Relaxed structures: Fm-3m NiO(100) on Fd-3m Ge(100)

2 cells of NiO(100) on 2 of Ge(100), with [011] along [001]; the film is strained by −3.5% and −3.7% in the plane and +2.1% along its normal. The learned potential PET-MAD placed the film on the substrate, for up to three pairs of terminations. DFT then relaxed up to 6 Å on each side of the interface, with the rest of the substrate held and the rest of the film rigid, and the same atoms of each slab alone.

The strained slab of Fm-3m NiO(100) alone (36 Ni and 36 O atoms), relaxed in r2SCAN+rVV10:
72
Lattice="4.0008 4.0008 0 -4.0008 4.0008 0 0 0 30.24" pbc="T T F"
O -0.152 1.992 6.624
Ni 1.851 1.99 6.636
O -2.152 3.993 6.624
Ni -0.15 3.99 6.636
O 1.849 3.993 6.624
Ni 3.851 3.99 6.636
O -0.152 5.993 6.624
Ni 1.851 5.991 6.636
Ni -0.16 2.001 8.721
O 1.84 2.001 8.736
Ni -2.16 4.001 8.721
O -0.16 4.002 8.736
Ni 1.841 4.001 8.721
O 3.84 4.002 8.736
Ni -0.16 6.002 8.721
O 1.84 6.002 8.736
O -0.159 2.002 10.87
Ni 1.841 2.002 10.864
O -2.159 4.002 10.87
Ni -0.159 4.002 10.864
O 1.841 4.002 10.87
Ni 3.841 4.002 10.864
O -0.159 6.003 10.87
Ni 1.841 6.003 10.864
Ni -0.158 2.002 13.003
O 1.842 2.002 13.003
Ni -2.159 4.003 13.003
O -0.158 4.003 13.003
Ni 1.842 4.003 13.003
O 3.843 4.003 13.003
Ni -0.158 6.003 13.003
O 1.842 6.003 13.003
O -0.162 2.006 15.121
Ni 1.839 2.006 15.121
O -2.162 4.006 15.121
Ni -0.162 4.006 15.121
O 1.839 4.006 15.121
Ni 3.839 4.006 15.121
O -0.162 6.007 15.121
Ni 1.839 6.007 15.121
Ni -0.165 2.009 17.24
O 1.835 2.009 17.24
Ni -2.166 4.01 17.24
O -0.165 4.01 17.24
Ni 1.835 4.01 17.24
O 3.836 4.01 17.24
Ni -0.165 6.01 17.24
O 1.835 6.01 17.24
O -0.166 2.008 19.372
Ni 1.835 2.008 19.394
O -2.166 4.008 19.372
Ni -0.165 4.008 19.393
O 1.835 4.009 19.372
Ni 3.836 4.008 19.394
O -0.165 6.009 19.372
Ni 1.835 6.009 19.393
Ni -0.166 2.007 21.539
O 1.834 2.007 21.519
Ni -2.167 4.007 21.539
O -0.166 4.007 21.517
Ni 1.834 4.008 21.539
O 3.835 4.008 21.519
Ni -0.166 6.008 21.539
O 1.834 6.008 21.517
O -0.166 2.006 23.691
Ni 1.835 2.006 23.685
O -2.166 4.006 23.691
Ni -0.166 4.006 23.684
O 1.835 4.006 23.691
Ni 3.835 4.006 23.685
O -0.166 6.007 23.691
Ni 1.835 6.007 23.684
